Relaxed surfaces of ZrBaAl2O6 (C2/c)

Miller indices refer to the conventional cell with roughly a = 5.7 Å, b = 9.8 Å, c = 20.6 Å, beta = 100.6°. A slab's termination, or an adsorbate's site, needn't be the most stable one. Unless it was free, the lattice is the bulk crystal's, which may come from another functional.

A (001) slab with F added as an adsorbate (8 Al, 4 Ba, 1 F, 24 O and 4 Zr atoms, net moment 1 μB), relaxed in r2SCAN with the first 31 atoms held:
41
Lattice="5.6872 0 0 2.8425 4.9259 0 0 0 33.6719" pbc="T T F"
Ba 5.302 3.929 6.806
O 1.057 1.408 6.93
O 2.403 3.922 6.924
O 3.925 1.534 7.134
Al 5.33 0.613 7.608
Al 2.423 2.296 7.584
O 5.549 0.403 9.34
O 2.128 2.392 9.31
O 5.567 4.405 9.337
Zr 1.555 0.758 10.519
Zr 7.191 3.988 10.527
O 3.29 0.461 11.691
O 6.77 2.394 11.728
O 3.262 4.396 11.734
Al 3.351 0.81 13.38
Al 3.345 4.154 13.474
O 3.421 2.464 13.944
O 4.738 0.008 14.136
O 1.933 0.056 14.13
Ba 6.207 2.464 14.403
Ba 3.36 0.665 16.768
O 1.947 3.074 17.041
O 4.829 3.122 17.036
O 0.459 0.666 17.228
Al 3.377 3.901 17.698
Al 6.216 2.319 17.792
O 2.797 0.736 19.444
O 3.461 3.659 19.438
O 6.277 2.669 19.481
Zr 5.218 4.067 20.645
Zr 2.325 2.372 20.653
O 4.023 2.742 21.771
O 6.833 3.592 21.823
O 1.935 0.725 21.987
O 5.816 1.108 23.336
Al 4.513 2.315 23.379
Al 1.775 0.603 23.87
O 3.231 1.517 24.235
O 4.841 3.814 24.201
Ba 7.455 3.904 24.588
F 1.004 1.023 25.486

A (001) slab with F added as an adsorbate (8 Al, 4 Ba, 1 F, 24 O and 4 Zr atoms, net moment 1 μB), relaxed in r2SCAN with the first 31 atoms held:
41
Lattice="5.6872 0 0 2.8425 4.9259 0 0 0 33.6719" pbc="T T F"
Ba 5.302 3.929 6.806
O 1.057 1.408 6.93
O 2.403 3.922 6.924
O 3.925 1.534 7.134
Al 5.33 0.613 7.608
Al 2.423 2.296 7.584
O 5.549 0.403 9.34
O 2.128 2.392 9.31
O 5.567 4.405 9.337
Zr 1.555 0.758 10.519
Zr 7.191 3.988 10.527
O 3.29 0.461 11.691
O 6.77 2.394 11.728
O 3.262 4.396 11.734
Al 3.351 0.81 13.38
Al 3.345 4.154 13.474
O 3.421 2.464 13.944
O 4.738 0.008 14.136
O 1.933 0.056 14.13
Ba 6.207 2.464 14.403
Ba 3.36 0.665 16.768
O 1.947 3.074 17.041
O 4.829 3.122 17.036
O 0.459 0.666 17.228
Al 3.377 3.901 17.698
Al 6.216 2.319 17.792
O 2.797 0.736 19.444
O 3.461 3.659 19.438
O 6.277 2.669 19.481
Zr 5.218 4.067 20.645
Zr 2.325 2.372 20.653
O 4.006 2.728 21.828
O 6.825 3.62 21.85
O 1.76 0.727 21.861
Al 4.157 2.527 23.548
Al 1.509 0.767 23.578
O 5.584 1.488 23.759
O 2.796 1.713 24.267
O 4.335 4.099 24.275
Ba 7.063 4.038 24.739
F 5.834 1.838 25.792

A (001) slab with F added as an adsorbate (8 Al, 4 Ba, 1 F, 24 O and 4 Zr atoms, net moment 1 μB), relaxed in r2SCAN with the first 31 atoms held:
41
Lattice="5.6872 0 0 2.8425 4.9259 0 0 0 33.6719" pbc="T T F"
Ba 5.302 3.929 6.806
O 1.057 1.408 6.93
O 2.403 3.922 6.924
O 3.925 1.534 7.134
Al 5.33 0.613 7.608
Al 2.423 2.296 7.584
O 5.549 0.403 9.34
O 2.128 2.392 9.31
O 5.567 4.405 9.337
Zr 1.555 0.758 10.519
Zr 7.191 3.988 10.527
O 3.29 0.461 11.691
O 6.77 2.394 11.728
O 3.262 4.396 11.734
Al 3.351 0.81 13.38
Al 3.345 4.154 13.474
O 3.421 2.464 13.944
O 4.738 0.008 14.136
O 1.933 0.056 14.13
Ba 6.207 2.464 14.403
Ba 3.36 0.665 16.768
O 1.947 3.074 17.041
O 4.829 3.122 17.036
O 0.459 0.666 17.228
Al 3.377 3.901 17.698
Al 6.216 2.319 17.792
O 2.797 0.736 19.444
O 3.461 3.659 19.438
O 6.277 2.669 19.481
Zr 5.218 4.067 20.645
Zr 2.325 2.372 20.653
O 4.003 2.734 21.831
O 6.824 3.616 21.849
O 1.769 0.728 21.864
Al 4.16 2.531 23.55
Al 1.514 0.77 23.58
O 5.585 1.487 23.756
O 2.779 1.744 24.272
O 4.372 4.099 24.276
Ba 7.1 4.102 24.741
F 5.505 1.271 25.819

A (001) slab (8 Al, 4 Ba, 24 O and 4 Zr atoms), relaxed in r2SCAN with the first 31 atoms held:
40
Lattice="5.6872 0 0 2.8425 4.9259 0 0 0 33.6719" pbc="T T F"
Ba 5.302 3.929 6.806
O 1.057 1.408 6.93
O 2.403 3.922 6.924
O 3.925 1.534 7.134
Al 5.33 0.613 7.608
Al 2.423 2.296 7.584
O 5.549 0.403 9.34
O 2.128 2.392 9.31
O 5.567 4.405 9.337
Zr 1.555 0.758 10.519
Zr 7.191 3.988 10.527
O 3.29 0.461 11.691
O 6.77 2.394 11.728
O 3.262 4.396 11.734
Al 3.351 0.81 13.38
Al 3.345 4.154 13.474
O 3.421 2.464 13.944
O 4.738 0.008 14.136
O 1.933 0.056 14.13
Ba 6.207 2.464 14.403
Ba 3.36 0.665 16.768
O 1.947 3.074 17.041
O 4.829 3.122 17.036
O 0.459 0.666 17.228
Al 3.377 3.901 17.698
Al 6.216 2.319 17.792
O 2.797 0.736 19.444
O 3.461 3.659 19.438
O 6.277 2.669 19.481
Zr 5.218 4.067 20.645
Zr 2.325 2.372 20.653
O 4.017 2.723 21.831
O 6.842 3.652 21.836
O 1.749 0.736 21.861
Al 1.46 0.818 23.587
Al 4.242 2.501 23.561
O 5.651 1.588 24.039
O 2.835 1.694 24.239
O 4.315 4.118 24.246
Ba 7.109 4.109 24.367

A (001) slab (8 Al, 4 Ba, 24 O and 4 Zr atoms), relaxed in HSE06+D4 with the first 31 atoms held:
40
Lattice="5.6872 0 0 2.8425 4.9259 0 0 0 33.6719" pbc="T T F"
Ba 5.302 3.929 6.806
O 1.057 1.408 6.93
O 2.403 3.922 6.924
O 3.925 1.534 7.134
Al 5.33 0.613 7.608
Al 2.423 2.296 7.584
O 5.549 0.403 9.34
O 2.128 2.392 9.31
O 5.567 4.405 9.337
Zr 1.555 0.758 10.519
Zr 7.191 3.988 10.527
O 3.29 0.461 11.691
O 6.77 2.394 11.728
O 3.262 4.396 11.734
Al 3.351 0.81 13.38
Al 3.345 4.154 13.474
O 3.421 2.464 13.944
O 4.738 0.008 14.136
O 1.933 0.056 14.13
Ba 6.207 2.464 14.403
Ba 3.36 0.665 16.768
O 1.947 3.074 17.041
O 4.829 3.122 17.036
O 0.459 0.666 17.228
Al 3.377 3.901 17.698
Al 6.216 2.319 17.792
O 2.797 0.736 19.444
O 3.461 3.659 19.438
O 6.277 2.669 19.481
Zr 5.218 4.067 20.645
Zr 2.325 2.372 20.653
O 1.764 0.738 21.848
O 4.014 2.737 21.816
O 6.836 3.638 21.821
Al 4.241 2.523 23.542
Al 1.461 0.839 23.567
O 5.626 1.565 23.996
O 2.809 1.757 24.21
O 4.357 4.139 24.216
Ba 7.114 4.136 24.304

A (001) slab with F added as an adsorbate (8 Al, 4 Ba, 1 F, 24 O and 4 Zr atoms, net moment 1 μB), relaxed in HSE06+D4 with the first 31 atoms held:
41
Lattice="5.6872 0 0 2.8425 4.9259 0 0 0 33.6719" pbc="T T F"
Ba 5.302 3.929 6.806
O 1.057 1.408 6.93
O 2.403 3.922 6.924
O 3.925 1.534 7.134
Al 5.33 0.613 7.608
Al 2.423 2.296 7.584
O 5.549 0.403 9.34
O 2.128 2.392 9.31
O 5.567 4.405 9.337
Zr 1.555 0.758 10.519
Zr 7.191 3.988 10.527
O 3.29 0.461 11.691
O 6.77 2.394 11.728
O 3.262 4.396 11.734
Al 3.351 0.81 13.38
Al 3.345 4.154 13.474
O 3.421 2.464 13.944
O 4.738 0.008 14.136
O 1.933 0.056 14.13
Ba 6.207 2.464 14.403
Ba 3.36 0.665 16.768
O 1.947 3.074 17.041
O 4.829 3.122 17.036
O 0.459 0.666 17.228
Al 3.377 3.901 17.698
Al 6.216 2.319 17.792
O 2.797 0.736 19.444
O 3.461 3.659 19.438
O 6.277 2.669 19.481
Zr 5.218 4.067 20.645
Zr 2.325 2.372 20.653
O 1.78 0.728 21.849
O 3.999 2.743 21.812
O 6.82 3.609 21.837
Al 4.154 2.53 23.522
Al 1.511 0.766 23.554
O 5.565 1.456 23.727
O 2.761 1.764 24.238
O 4.394 4.095 24.243
Ba 7.092 4.091 24.653
F 5.491 1.254 25.742

A (001) slab with F added as an adsorbate (8 Al, 4 Ba, 1 F, 24 O and 4 Zr atoms, net moment 1 μB), relaxed in HSE06+D4 with the first 31 atoms held:
41
Lattice="5.6872 0 0 2.8425 4.9259 0 0 0 33.6719" pbc="T T F"
Ba 5.302 3.929 6.806
O 1.057 1.408 6.93
O 2.403 3.922 6.924
O 3.925 1.534 7.134
Al 5.33 0.613 7.608
Al 2.423 2.296 7.584
O 5.549 0.403 9.34
O 2.128 2.392 9.31
O 5.567 4.405 9.337
Zr 1.555 0.758 10.519
Zr 7.191 3.988 10.527
O 3.29 0.461 11.691
O 6.77 2.394 11.728
O 3.262 4.396 11.734
Al 3.351 0.81 13.38
Al 3.345 4.154 13.474
O 3.421 2.464 13.944
O 4.738 0.008 14.136
O 1.933 0.056 14.13
Ba 6.207 2.464 14.403
Ba 3.36 0.665 16.768
O 1.947 3.074 17.041
O 4.829 3.122 17.036
O 0.459 0.666 17.228
Al 3.377 3.901 17.698
Al 6.216 2.319 17.792
O 2.797 0.736 19.444
O 3.461 3.659 19.438
O 6.277 2.669 19.481
Zr 5.218 4.067 20.645
Zr 2.325 2.372 20.653
O 4.025 2.741 21.752
O 6.828 3.578 21.809
O 1.925 0.729 21.971
O 5.881 1.063 23.269
Al 4.574 2.284 23.328
Al 1.837 0.572 23.862
O 3.328 1.439 24.179
O 4.889 3.778 24.163
Ba 7.495 3.869 24.494
F 1.103 1.046 25.447
